Relaxed structures from a DFT study of CH3CCHC(CH3)O adsorbed on Al/Co-terminated CoAl(110)

They can include metastable forms and reference structures, such as a clean host or a free molecule. Learned potentials proposed many of the starting structures, and made any amorphous part.

A slab (Al32C5Co32H7O), relaxed in rev-vdW-DF2 with the first 32 atoms held:
77
Lattice="9.8332 0 0 -3.2777 9.2708 0 0 0 22.5" pbc="T T F"
Al 0 0 6
Co 2.458 0 6
Al 4.917 0 6
Co 7.375 0 6
Co -0.819 2.318 6
Al 1.639 2.318 6
Co 4.097 2.318 6
Al 6.555 2.318 6
Al -1.639 4.635 6
Co 0.819 4.635 6
Al 3.278 4.635 6
Co 5.736 4.635 6
Co -2.458 6.953 6
Al 0 6.953 6
Co 2.458 6.953 6
Al 4.917 6.953 6
Co 0.819 1.159 8.007
Al 3.278 1.159 8.007
Co 5.736 1.159 8.007
Al 8.194 1.159 8.007
Al 0 3.477 8.007
Co 2.458 3.477 8.007
Al 4.917 3.477 8.007
Co 7.375 3.477 8.007
Co -0.819 5.794 8.007
Al 1.639 5.794 8.007
Co 4.097 5.794 8.007
Al 6.555 5.794 8.007
Al -1.639 8.112 8.007
Co 0.819 8.112 8.007
Al 3.278 8.112 8.007
Co 5.736 8.112 8.007
Al 4.927 0.011 9.982
Co -0.805 2.312 10.01
Al 1.634 2.317 10.042
Co 4.096 2.33 9.983
Al 6.557 2.32 10.018
Al -1.64 4.641 10.022
Al 3.261 4.633 9.994
Co 5.726 4.628 9.979
Co 0.79 4.651 10.027
Al 0.006 6.95 10.029
Al 4.904 6.946 10.011
Co -2.458 6.973 10.024
Co 2.457 6.955 9.995
Co -0.82 9.27 10.015
Co 4.117 9.251 10.019
Al 6.555 9.259 10.034
Co 5.714 1.146 11.933
Co 2.469 3.522 11.943
Co 7.371 3.486 11.946
Co 4.029 5.755 11.915
Co 0.903 8.177 11.906
Co 0.717 1.136 11.992
Al 6.468 5.763 11.978
Al 3.297 1.222 12.076
Al 8.113 1.19 12.092
Al 0.011 3.459 12.113
Al 4.916 3.464 12.146
Co -0.894 5.81 12.087
Al 1.613 5.819 12.128
Al -1.46 8.134 12.104
Al 3.285 8.105 12.141
Co 5.701 8.114 12.075
O -2.104 9.191 13.535
C -1.967 6.326 13.554
C 6.545 7.102 13.712
C 6.531 8.56 13.863
H 5.847 6.62 14.418
H -0.564 5.262 14.85
H 8.931 0.994 14.861
C -1.476 5.868 14.911
C 5.807 9.187 15.024
H 4.829 8.714 15.183
H 7.576 5.274 15.42
H -1.266 6.751 15.544
H 6.415 9.067 15.938

A slab (Al32C5Co32H7O), relaxed in rev-vdW-DF2 with the first 32 atoms held:
77
Lattice="9.8332 0 0 -3.2777 9.2708 0 0 0 22.5" pbc="T T F"
Al 0 0 6
Co 2.458 0 6
Al 4.917 0 6
Co 7.375 0 6
Co -0.819 2.318 6
Al 1.639 2.318 6
Co 4.097 2.318 6
Al 6.555 2.318 6
Al -1.639 4.635 6
Co 0.819 4.635 6
Al 3.278 4.635 6
Co 5.736 4.635 6
Co -2.458 6.953 6
Al 0 6.953 6
Co 2.458 6.953 6
Al 4.917 6.953 6
Co 0.819 1.159 8.007
Al 3.278 1.159 8.007
Co 5.736 1.159 8.007
Al 8.194 1.159 8.007
Al 0 3.477 8.007
Co 2.458 3.477 8.007
Al 4.917 3.477 8.007
Co 7.375 3.477 8.007
Co -0.819 5.794 8.007
Al 1.639 5.794 8.007
Co 4.097 5.794 8.007
Al 6.555 5.794 8.007
Al -1.639 8.112 8.007
Co 0.819 8.112 8.007
Al 3.278 8.112 8.007
Co 5.736 8.112 8.007
Co 7.36 0.001 10.009
Co -0.807 2.316 9.987
Al 1.636 2.321 10.037
Co 4.095 2.34 10.048
Al 6.564 2.315 10.021
Co 0.841 4.62 10.007
Al 3.284 4.634 10.04
Co 5.74 4.646 9.994
Al -1.624 4.651 9.974
Co 2.472 6.94 10.01
Al 4.914 6.947 10.049
Al -0.011 6.954 10.01
Co 7.362 6.957 9.997
Co -0.837 9.261 9.966
Al 1.638 9.268 10.016
Al 6.544 9.266 10.01
Co 0.791 1.125 11.941
Co 7.475 3.538 11.868
Co -0.853 5.77 11.93
Co 0.808 8.113 11.929
Al 3.221 1.109 11.972
Co 5.765 1.13 11.974
Co 5.737 8.13 11.959
Al 8.203 1.179 12.117
Al 0.019 3.468 12.133
Co 2.457 3.535 12.114
Al 5.054 3.513 12.071
Co 4.027 5.671 12.104
Al 1.544 5.826 12.063
Al 6.531 5.819 12.149
Al -1.638 8.081 12.15
Al 3.285 8.092 12.109
C 3.116 4.889 13.62
O 5.135 2.568 13.692
C 2.986 3.52 14.149
C 3.978 2.53 14.32
H 2.293 6.842 14.352
C 2.55 5.832 14.706
H 4.046 0.439 14.785
H 2.137 3.365 14.828
H 1.661 5.404 15.207
C 3.795 1.395 15.276
H 3.339 5.95 15.468
H 2.773 1.348 15.672
H 4.506 1.525 16.11

A slab (Al32C5Co32H7O), relaxed in rev-vdW-DF2 with the first 32 atoms held:
77
Lattice="9.8332 0 0 -3.2777 9.2708 0 0 0 22.5" pbc="T T F"
Al 0 0 6
Co 2.458 0 6
Al 4.917 0 6
Co 7.375 0 6
Co -0.819 2.318 6
Al 1.639 2.318 6
Co 4.097 2.318 6
Al 6.555 2.318 6
Al -1.639 4.635 6
Co 0.819 4.635 6
Al 3.278 4.635 6
Co 5.736 4.635 6
Co -2.458 6.953 6
Al 0 6.953 6
Co 2.458 6.953 6
Al 4.917 6.953 6
Co 0.819 1.159 8.007
Al 3.278 1.159 8.007
Co 5.736 1.159 8.007
Al 8.194 1.159 8.007
Al 0 3.477 8.007
Co 2.458 3.477 8.007
Al 4.917 3.477 8.007
Co 7.375 3.477 8.007
Co -0.819 5.794 8.007
Al 1.639 5.794 8.007
Co 4.097 5.794 8.007
Al 6.555 5.794 8.007
Al -1.639 8.112 8.007
Co 0.819 8.112 8.007
Al 3.278 8.112 8.007
Co 5.736 8.112 8.007
Co 2.438 0.009 10.022
Al 4.918 0.01 9.983
Co -0.795 2.297 10.004
Al 1.653 2.329 10.019
Co 4.093 2.322 9.996
Al 6.551 2.321 10.012
Co 0.817 4.637 9.99
Al 3.274 4.638 10.002
Co 5.724 4.632 9.982
Al 8.189 4.626 9.996
Al 0.004 6.956 10.022
Co 2.465 6.951 9.985
Al 4.915 6.956 10.037
Co 4.108 9.266 10.002
Co -2.457 6.97 10.062
Al 6.549 9.248 10.053
Co 5.711 1.137 11.926
Co 2.473 3.518 11.938
Co 7.37 3.49 11.927
Co -0.807 5.731 11.916
Co 4.066 5.759 11.938
Co 0.884 8.158 11.893
Co 0.8 1.142 12.025
Al 3.27 1.176 12.131
Al 8.121 1.185 12.087
Al -0.001 3.464 12.092
Al 4.925 3.454 12.145
Al 1.626 5.818 12.131
Al 6.525 5.777 12.051
Al 3.286 8.102 12.109
Co 5.711 8.127 12.105
Al -1.502 8.113 12.235
C 0.279 0.971 13.749
O -1.99 7.562 13.903
C 5.946 9.098 13.938
C 6.487 7.737 14.001
H 5.074 9.247 14.598
H 1.083 2.727 14.762
H 6.109 5.748 14.791
C 0.583 1.773 14.976
C 5.843 6.796 15
H 4.749 6.888 15
H 1.268 1.165 15.601
H -0.323 1.948 15.586
H 6.234 7.038 16.004

A slab (Al32C5Co32H7O), relaxed in rev-vdW-DF2 with the first 32 atoms held:
77
Lattice="9.8332 0 0 -3.2777 9.2708 0 0 0 22.5" pbc="T T F"
Al 0 0 6
Co 2.458 0 6
Al 4.917 0 6
Co 7.375 0 6
Co -0.819 2.318 6
Al 1.639 2.318 6
Co 4.097 2.318 6
Al 6.555 2.318 6
Al -1.639 4.635 6
Co 0.819 4.635 6
Al 3.278 4.635 6
Co 5.736 4.635 6
Co -2.458 6.953 6
Al 0 6.953 6
Co 2.458 6.953 6
Al 4.917 6.953 6
Co 0.819 1.159 8.007
Al 3.278 1.159 8.007
Co 5.736 1.159 8.007
Al 8.194 1.159 8.007
Al 0 3.477 8.007
Co 2.458 3.477 8.007
Al 4.917 3.477 8.007
Co 7.375 3.477 8.007
Co -0.819 5.794 8.007
Al 1.639 5.794 8.007
Co 4.097 5.794 8.007
Al 6.555 5.794 8.007
Al -1.639 8.112 8.007
Co 0.819 8.112 8.007
Al 3.278 8.112 8.007
Co 5.736 8.112 8.007
Co 2.457 0.004 9.999
Al 4.91 0.003 10.025
Co 7.388 0.009 10.024
Al 1.648 2.324 10.002
Co 4.128 2.302 10.032
Al 6.559 2.304 10.03
Co 9.012 2.316 10.011
Al -1.629 4.644 10.005
Co 0.827 4.634 9.995
Al 3.276 4.635 10.031
Co 5.718 4.639 10.003
Co 2.443 6.939 9.965
Al -0.013 6.95 9.992
Al 4.912 6.955 10.011
Co 7.353 6.971 10.012
Al -3.266 9.269 10.037
Co 0.885 1.2 11.939
Co 2.462 3.457 11.948
Co 7.358 3.531 11.901
Co -0.784 5.823 11.94
Co 0.752 8.057 11.916
Al 3.17 8.064 11.942
Co 4.147 5.894 12.045
Al 3.296 1.141 12.127
Co 5.762 1.131 12.118
Al 8.35 1.153 12.102
Al 0.011 3.509 12.131
Al 4.883 3.527 12.104
Al 1.665 5.768 12.149
Al 6.628 5.785 12.08
Co 5.699 8.037 12.059
Al -1.668 8.123 12.153
O 7.119 1.337 13.544
C 4.731 6.949 13.565
C 6.653 0.041 13.753
C 4.635 8.385 13.755
H 5.736 5.244 14.57
H 5.244 8.777 14.592
C 5.266 6.215 14.79
H 4.986 0.653 14.981
H 2.039 8.171 15.006
C 2.503 9.166 14.979
H 5.99 6.841 15.343
H 4.418 6.01 15.467
H 6.398 0.026 15.886

A slab (Al32C5Co32H7O), relaxed in rev-vdW-DF2 with the first 32 atoms held:
77
Lattice="9.8332 0 0 -3.2777 9.2708 0 0 0 22.5" pbc="T T F"
Al 0 0 6
Co 2.458 0 6
Al 4.917 0 6
Co 7.375 0 6
Co -0.819 2.318 6
Al 1.639 2.318 6
Co 4.097 2.318 6
Al 6.555 2.318 6
Al -1.639 4.635 6
Co 0.819 4.635 6
Al 3.278 4.635 6
Co 5.736 4.635 6
Co -2.458 6.953 6
Al 0 6.953 6
Co 2.458 6.953 6
Al 4.917 6.953 6
Co 0.819 1.159 8.007
Al 3.278 1.159 8.007
Co 5.736 1.159 8.007
Al 8.194 1.159 8.007
Al 0 3.477 8.007
Co 2.458 3.477 8.007
Al 4.917 3.477 8.007
Co 7.375 3.477 8.007
Co -0.819 5.794 8.007
Al 1.639 5.794 8.007
Co 4.097 5.794 8.007
Al 6.555 5.794 8.007
Al -1.639 8.112 8.007
Co 0.819 8.112 8.007
Al 3.278 8.112 8.007
Co 5.736 8.112 8.007
Co 2.466 0.002 9.98
Co 7.371 0.001 10.002
Al 9.829 0.001 10.001
Al 1.634 2.326 10.003
Co 4.09 2.317 9.989
Al 6.539 2.296 9.995
Co 8.991 2.337 10.049
Al -1.629 4.649 10.04
Co 0.805 4.65 10.015
Al 3.276 4.643 10.017
Co 5.761 4.627 10.031
Co -2.456 6.944 10.001
Al 0.002 6.958 10.023
Co 2.455 6.957 10.001
Al 4.914 6.951 10.012
Al 1.636 9.267 10.001
Co 0.852 1.146 11.897
Co 5.714 1.137 11.913
Co 2.441 3.477 11.934
Co 4.101 5.814 11.944
Co 0.835 8.133 11.932
Co 5.735 8.101 11.927
Co 7.271 3.474 11.952
Co -0.826 5.787 12.038
Al 8.228 1.115 12.142
Al 3.275 1.168 12.13
Al 4.858 3.5 12.087
Al 1.644 5.791 12.133
Al -1.649 8.122 12.058
Al 3.283 8.113 12.15
Al 0.023 3.481 12.203
Al 6.553 5.828 12.219
O 8.409 2.738 13.378
C -1.339 5.761 13.905
C 7.336 3.499 13.955
H 6.21 1.682 14.367
C 7.732 4.79 14.516
H -1.402 7.843 14.581
H 0.175 7.077 14.739
C 6.453 2.65 14.836
C -0.905 6.886 14.831
H 5.508 3.172 15.052
H 7.424 4.939 15.564
H 6.963 2.455 15.797
H -1.14 6.665 15.887
